Relaxed point defects in Al2MgGeAs4 (I-4)

Each is one defect in a periodic cell, named by the atoms that it adds and removes. Nearby atoms may have rearranged, and its site needn't be the most stable one. Unless it was free, the lattice is the bulk crystal's, which may come from another functional.

One interstitial H atom (Al2As4GeHMg, net moment 0.6 μB), relaxed in r2SCAN with the lattice free:
9
Lattice="-5.8562 0.1849 -0.1203 -2.9002 2.9117 5.7198 -11.8406 11.9584 11.1637" pbc="T T T"
As -4.517 1.534 1.431
As -4.441 4.288 4.338
Ge -5.763 5.703 5.811
As -10.217 7.45 6.998
Mg -11.948 8.938 8.281
Al -8.809 6.022 8.469
H -15.466 9.925 10.407
Al -11.912 11.937 11.2
As -13.525 13.617 15.285
